Relaxed surfaces of Co7Ni2 (P-31m)

Miller indices refer to the conventional cell with roughly a = 4.3 Å, c = 6.1 Å. A slab's termination, or an adsorbate's site, needn't be the most stable one. Unless it was free, the lattice is the bulk crystal's, which may come from another functional.

A (20-21) slab (42 Co and 12 Ni atoms, net moment 87.5 μB), relaxed in r2SCAN with the first 21 atoms held:
54
Lattice="4.2805 0 0 2.1403 12.6797 0 0 0 24.6563" pbc="T T F"
Co 2.856 2.413 10.556
Co 3.571 6.653 10.557
Ni 4.281 10.873 10.555
Co 3.565 0.134 11.145
Ni 4.281 4.353 11.146
Co 4.99 8.573 11.144
Co 0.715 2.053 11.732
Co 1.425 6.291 11.742
Co 2.14 10.512 11.737
Ni 2.14 3.992 12.328
Co 2.856 8.211 12.329
Co 3.571 12.451 12.33
Co 2.85 1.691 12.916
Co 3.565 5.932 12.917
Ni 4.281 10.151 12.918
Co 4.281 3.63 13.509
Co 4.996 7.851 13.504
Co 5.705 12.089 13.514
Co 0.715 1.329 14.101
Co 1.431 5.57 14.102
Ni 2.14 9.79 14.1
Ni 2.136 11.884 7.131
Co 1.419 7.713 7.166
Ni 2.177 5.451 7.706
Co 2.844 9.647 7.689
Co 1.433 1.111 7.752
Co 3.553 7.328 8.174
Co 4.299 11.572 8.206
Co 2.797 3.145 8.287
Co 5.013 9.313 8.739
Co 3.569 0.848 8.762
Ni 4.277 5.064 8.764
Co 0.699 2.794 9.316
Co 1.406 7 9.376
Ni 2.143 11.235 9.386
Co 1.429 0.5 9.998
Co 2.127 4.721 9.97
Co 2.862 8.926 9.961
Ni 2.152 3.276 14.67
Co 2.868 7.508 14.692
Co 3.565 11.738 14.679
Co 2.874 0.976 15.269
Co 3.55 5.182 15.344
Co 4.287 9.401 15.328
Ni 4.289 2.929 15.891
Co 4.999 7.142 15.882
Co 5.692 11.359 15.889
Co 1.44 4.877 16.4
Ni 2.133 9.076 16.412
Co 0.719 0.645 16.488
Co 2.148 2.544 16.918
Co 2.843 6.809 16.904
Co 3.524 11.044 16.902
Co 2.843 0.243 17.498

A (20-21) slab (42 Co and 12 Ni atoms, net moment 87.6 μB), relaxed in r2SCAN:
54
Lattice="4.2805 0 0 2.1403 12.6797 0 0 0 24.0684" pbc="T T F"
Ni 4.314 12.303 7.132
Co 2.929 3.779 7.171
Co 3.59 8.075 7.173
Co 3.557 1.505 7.675
Co 4.262 5.775 7.677
Co 4.97 10.036 7.724
Co 0.749 3.503 8.183
Co 1.422 7.725 8.183
Ni 2.153 11.939 8.195
Co 1.428 1.23 8.708
Ni 2.147 5.448 8.715
Co 2.849 9.67 8.756
Co 2.863 3.131 9.384
Co 3.545 7.37 9.394
Co 4.255 11.609 9.39
Co 3.584 0.845 9.961
Ni 4.296 5.075 9.971
Co 4.991 9.292 9.982
Co 0.722 2.777 10.549
Co 1.427 7.016 10.544
Ni 2.125 11.229 10.582
Co 1.426 0.504 11.148
Co 2.154 4.727 11.135
Co 2.851 8.941 11.135
Co 2.861 2.413 11.737
Co 3.573 6.654 11.744
Ni 4.264 10.874 11.756
Co 3.559 0.133 12.331
Ni 4.297 4.352 12.312
Co 4.988 8.572 12.325
Co 0.714 2.042 12.921
Co 1.429 6.286 12.933
Co 2.127 10.499 12.934
Ni 2.155 3.997 13.487
Co 2.853 8.21 13.524
Co 3.558 12.449 13.52
Co 2.837 1.702 14.107
Co 3.57 5.934 14.087
Ni 4.265 10.151 14.097
Co 4.306 3.617 14.678
Co 5.016 7.856 14.675
Co 5.698 12.095 14.684
Co 1.432 5.556 15.312
Co 0.712 1.317 15.361
Ni 2.133 9.778 15.354
Ni 2.127 3.287 15.873
Co 2.858 7.501 15.885
Co 3.532 11.724 15.885
Co 3.591 5.19 16.344
Co 2.864 1.042 16.393
Co 4.299 9.451 16.392
Ni 4.247 2.924 16.937
Co 4.971 7.151 16.896
Co 5.632 11.447 16.898
